Relaxed structures: Fm-3m Ag(111) on Pnma LaBO3(011)

8 cells of Ag(111) on 1 of LaBO3(011), with [10-1] along [100]; the film is strained by +0.6% and −3.1% in the plane and +1.2% along its normal. The learned potential PET-MAD placed the film on the substrate, for up to three pairs of terminations. DFT then relaxed up to 6 Å on each side of the interface, with the rest of the substrate held and the rest of the film rigid, and the same atoms of each slab alone.

The interface (40 Ag, 20 B, 20 La and 60 O atoms), relaxed in r2SCAN+rVV10:
140
Lattice="5.8061 0 0 0 9.6911 0 0 0 46.08" pbc="T T F"
O 0.727 4.837 6.866
O 2.171 9.682 6.866
La 1.467 2.445 7.04
La 1.441 7.288 7.04
O 5.331 1.282 7.605
O 3.381 3.667 7.637
O 3.382 6.127 7.604
O 5.33 8.512 7.635
B 5.327 0.061 8.224
B 0.54 4.844 8.211
B 3.384 4.907 8.225
B 2.359 9.689 8.211
O 2.374 1.191 8.914
O 0.569 3.669 8.949
O 0.53 6.037 8.914
O 2.335 8.514 8.948
O 5.257 0.079 9.622
O 3.453 4.925 9.622
La 4.335 2.51 9.712
La 4.377 7.358 9.711
La 1.395 0.188 11.146
La 1.51 5.034 11.148
O 2.369 2.578 11.284
O 0.535 7.423 11.285
O 5.233 3.931 11.839
O 3.476 8.776 11.839
O 5.295 1.551 11.919
O 3.414 6.396 11.919
B 5.318 2.768 12.56
B 3.391 7.614 12.56
B 2.415 2.611 12.657
B 0.488 7.457 12.657
O 2.392 3.829 13.298
O 0.511 8.674 13.298
O 2.33 1.448 13.379
O 0.573 6.294 13.379
O 5.295 2.801 13.935
O 3.414 7.647 13.935
La 4.394 0.348 14.061
La 4.315 5.194 14.061
La 1.412 2.878 15.498
La 1.491 7.724 15.498
O 0.511 0.425 15.623
O 2.392 5.271 15.623
O 3.476 1.778 16.18
O 5.233 6.623 16.18
O 5.295 4.243 16.26
O 3.414 9.089 16.26
B 3.391 0.615 16.901
B 5.318 5.461 16.901
B 0.488 0.458 16.998
B 2.415 5.304 16.998
O 0.511 1.676 17.639
O 2.392 6.521 17.639
O 2.33 4.141 17.72
O 0.573 8.987 17.72
O 3.414 0.648 18.276
O 5.295 5.494 18.276
La 4.394 3.041 18.402
La 4.315 7.886 18.402
La 1.491 0.725 19.838
La 1.412 5.571 19.838
O 0.511 3.118 19.964
O 2.392 7.963 19.964
O 3.476 4.471 20.521
O 5.233 9.316 20.521
O 3.414 2.091 20.601
O 5.295 6.936 20.601
B 3.391 3.308 21.242
B 5.318 8.153 21.242
B 0.488 3.151 21.339
B 2.415 7.996 21.339
O 0.511 4.368 21.98
O 2.392 9.214 21.98
O 0.573 1.988 22.061
O 2.33 6.834 22.061
O 3.431 3.341 22.616
O 5.278 8.186 22.616
La 4.298 0.889 22.74
La 4.412 5.734 22.74
La 1.473 3.402 24.186
La 1.43 8.248 24.186
O 2.375 0.977 24.305
O 0.528 5.822 24.306
O 5.235 2.258 24.907
O 3.397 4.751 24.948
O 3.473 7.103 24.906
O 5.312 9.596 24.949
B 5.295 1.095 25.646
B 3.412 5.94 25.646
B 2.403 1.004 25.704
B 0.499 5.85 25.704
O 2.39 2.243 26.289
O 0.504 4.64 26.338
O 0.511 7.089 26.289
O 2.398 9.485 26.338
La 4.321 3.494 26.837
La 4.387 8.339 26.837
O 5.139 1.103 27.006
O 3.566 5.949 27.005
Ag 5.737 1.115 29.504
Ag 2.872 5.961 29.497
Ag 2.838 1.115 29.598
Ag 5.769 5.96 29.609
Ag 1.399 3.547 29.656
Ag 1.4 8.39 29.657
Ag 4.303 3.543 29.903
Ag 4.299 8.389 29.903
Ag 1.383 1.825 31.972
Ag 4.306 1.789 32.048
Ag 4.3 6.635 32.049
Ag 1.419 6.67 31.974
Ag 2.821 4.258 32.086
Ag 5.782 4.261 32.095
Ag 2.823 9.107 32.095
Ag 5.785 9.104 32.085
Ag 1.4 0.154 34.425
Ag 4.303 0.154 34.425
Ag 2.851 2.576 34.425
Ag 5.754 2.576 34.425
Ag 1.4 4.999 34.425
Ag 4.303 4.999 34.425
Ag 2.851 7.422 34.425
Ag 5.754 7.422 34.425
Ag 2.851 0.923 36.795
Ag 5.754 0.923 36.795
Ag 1.399 3.345 36.795
Ag 4.302 3.345 36.795
Ag 2.851 5.768 36.795
Ag 5.754 5.768 36.795
Ag 1.399 8.191 36.795
Ag 4.302 8.191 36.795
Ag 1.396 1.701 39.19
Ag 4.299 1.701 39.19
Ag 2.847 4.123 39.19
Ag 5.75 4.123 39.19
Ag 1.396 6.546 39.19
Ag 4.299 6.546 39.19
Ag 2.847 8.969 39.19
Ag 5.75 8.969 39.19

The slab of Pnma LaBO3(011) alone (20 B, 20 La and 60 O atoms), relaxed in r2SCAN+rVV10:
100
Lattice="5.8061 0 0 0 9.6911 0 0 0 33.6" pbc="T T F"
O 0.727 4.837 6.716
O 2.171 9.682 6.716
La 1.467 2.445 6.89
La 1.441 7.288 6.891
O 5.331 1.282 7.455
O 3.381 3.667 7.487
O 3.382 6.127 7.454
O 5.33 8.512 7.486
B 5.327 0.061 8.074
B 0.54 4.844 8.062
B 3.384 4.907 8.075
B 2.359 9.689 8.061
O 2.374 1.191 8.764
O 0.569 3.669 8.799
O 0.53 6.037 8.765
O 2.335 8.514 8.798
O 5.257 0.079 9.472
O 3.453 4.925 9.472
La 4.335 2.51 9.563
La 4.377 7.358 9.561
La 1.395 0.188 10.996
La 1.51 5.034 10.998
O 2.369 2.578 11.134
O 0.535 7.423 11.135
O 5.233 3.931 11.689
O 3.476 8.776 11.689
O 5.295 1.551 11.769
O 3.414 6.396 11.769
B 5.318 2.768 12.41
B 3.391 7.614 12.41
B 2.415 2.611 12.508
B 0.488 7.457 12.508
O 2.392 3.829 13.149
O 0.511 8.674 13.149
O 2.33 1.448 13.229
O 0.573 6.294 13.229
O 5.295 2.801 13.786
O 3.414 7.647 13.786
La 4.394 0.348 13.911
La 4.315 5.194 13.911
La 1.412 2.878 15.348
La 1.491 7.724 15.348
O 0.511 0.425 15.473
O 2.392 5.271 15.473
O 3.476 1.778 16.03
O 5.233 6.623 16.03
O 5.295 4.243 16.11
O 3.414 9.089 16.11
B 0.488 0.458 16.849
B 3.391 0.615 16.751
B 2.415 5.304 16.849
B 5.318 5.461 16.751
O 0.511 1.676 17.49
O 2.392 6.521 17.49
O 2.33 4.141 17.57
O 0.573 8.987 17.57
O 3.414 0.648 18.127
O 5.295 5.494 18.127
La 4.394 3.041 18.252
La 4.315 7.886 18.252
La 1.491 0.725 19.689
La 1.412 5.571 19.689
O 0.511 3.118 19.814
O 2.392 7.963 19.814
O 3.476 4.471 20.371
O 5.233 9.316 20.371
O 3.414 2.091 20.451
O 5.295 6.936 20.451
B 3.391 3.308 21.092
B 5.318 8.153 21.092
B 0.488 3.151 21.19
B 2.415 7.996 21.19
O 0.511 4.368 21.831
O 2.392 9.214 21.831
O 0.573 1.988 21.911
O 2.33 6.834 21.911
O 3.431 3.342 22.466
O 5.278 8.188 22.466
La 4.298 0.888 22.589
La 4.412 5.733 22.589
La 1.472 3.399 24.038
La 1.432 8.245 24.038
O 2.367 0.979 24.145
O 0.536 5.825 24.144
O 5.23 2.248 24.771
O 3.416 4.736 24.81
O 3.479 7.094 24.772
O 5.292 9.582 24.81
B 2.411 1.004 25.542
B 5.263 1.08 25.515
B 0.492 5.849 25.541
B 3.446 5.926 25.516
O 2.406 2.244 26.129
O 0.498 7.089 26.129
O 0.489 4.633 26.171
O 2.414 9.479 26.171
La 4.33 3.481 26.685
La 4.38 8.326 26.685
O 5.079 1.089 26.864
O 3.63 5.934 26.865

The strained slab of Fm-3m Ag(111) alone (40 Ag atoms), relaxed in r2SCAN+rVV10:
40
Lattice="5.8061 0 0 0 9.6911 0 0 0 23.04" pbc="T T F"
Ag 2.851 1.091 6.789
Ag 5.754 1.092 6.789
Ag 1.399 3.515 6.79
Ag 4.302 3.515 6.79
Ag 2.851 5.938 6.789
Ag 5.754 5.937 6.789
Ag 1.4 8.36 6.789
Ag 4.303 8.36 6.79
Ag 4.303 1.842 9.149
Ag 1.4 1.842 9.15
Ag 2.851 4.265 9.151
Ag 5.753 4.264 9.151
Ag 1.399 6.687 9.15
Ag 4.302 6.687 9.15
Ag 2.851 9.11 9.151
Ag 5.755 9.11 9.15
Ag 1.399 0.175 11.52
Ag 4.302 0.175 11.52
Ag 2.851 2.597 11.52
Ag 5.754 2.597 11.52
Ag 1.399 5.02 11.52
Ag 4.302 5.02 11.52
Ag 2.851 7.443 11.52
Ag 5.754 7.443 11.52
Ag 2.85 0.944 13.889
Ag 5.753 0.944 13.889
Ag 1.399 3.366 13.889
Ag 4.302 3.366 13.889
Ag 2.85 5.789 13.889
Ag 5.753 5.789 13.889
Ag 1.399 8.212 13.889
Ag 4.302 8.212 13.889
Ag 1.395 1.722 16.285
Ag 4.298 1.722 16.285
Ag 2.847 4.144 16.285
Ag 5.75 4.144 16.285
Ag 1.395 6.567 16.285
Ag 4.298 6.567 16.285
Ag 2.847 8.99 16.285
Ag 5.75 8.99 16.285
